Relaxed structures from a DFT study of a free-standing 0.75 nm thick (110) film of CoSi2 (Fm-3m); 4 atomic layers, with 5 O atoms/nm² adsorbed in an ordered layer on the top face

They can include metastable forms, forms that only their symmetry keeps from distorting, and reference structures, such as a clean host or a free molecule. Many lattices were held, and may come from another functional.

A film (4 Co, 1 O and 8 Si atoms), relaxed in PBEsol:
13
Lattice="3.757 0 0 0 5.3132 0 0 0 20.6" pbc="T T F"
Co 1.887 2.661 7.388
Si 0.008 1.296 7.466
Si 0.009 4.027 7.46
Si 1.885 1.346 9.261
Si 1.886 3.968 9.262
Co 0.008 0.001 9.361
Si 3.755 1.284 11.242
Co 1.878 2.655 11.175
Si 3.755 4.027 11.241
Si 1.868 1.392 13.067
Si 1.867 3.916 13.068
Co 3.752 5.311 13.442
O 3.696 0.001 15.059

A film (4 Co, 1 O and 8 Si atoms), relaxed in PBEsol:
13
Lattice="3.757 0 0 0 5.3132 0 0 0 20.6" pbc="T T F"
Co 1.884 2.637 7.416
Si 0.007 1.29 7.47
Si 0.002 3.981 7.465
Si 1.88 1.326 9.29
Si 1.875 3.952 9.284
Co 0.001 5.287 9.334
Si 3.751 1.319 11.142
Co 1.859 2.644 11.23
Si 3.709 4.027 11.229
Si 1.828 4.15 12.905
Co 3.62 0.115 13.091
Si 1.804 1.443 13.148
O 0.592 1.485 14.24

A film (4 Co, 1 O and 8 Si atoms), relaxed in PBEsol:
13
Lattice="3.757 0 0 0 5.3132 0 0 0 20.6" pbc="T T F"
Co 2.019 2.658 7.336
Si 0.14 1.333 7.405
Si 0.14 3.982 7.405
Si 2.019 1.328 9.189
Si 2.019 3.987 9.189
Co 0.14 0.001 9.272
Si 0.14 1.36 11.132
Co 2.019 2.658 11.057
Si 0.14 3.956 11.132
Co 0.14 0.001 12.899
Si 2.019 1.334 12.998
Si 2.019 3.981 12.998
O 2.019 2.658 14.063

A film (4 Co, 1 O and 8 Si atoms), relaxed in r2SCAN:
13
Lattice="3.757 0 0 0 5.3132 0 0 0 20.6" pbc="T T F"
Co 2.019 2.658 7.333
Si 0.14 1.33 7.411
Si 0.14 3.985 7.411
Si 2.019 1.326 9.186
Si 2.019 3.989 9.186
Co 0.14 0.001 9.274
Co 2.019 2.658 11.046
Si 0.14 1.362 11.143
Si 0.14 3.953 11.143
Co 0.14 0.001 12.904
Si 2.019 1.335 12.995
Si 2.019 3.98 12.995
O 2.019 2.658 14.044
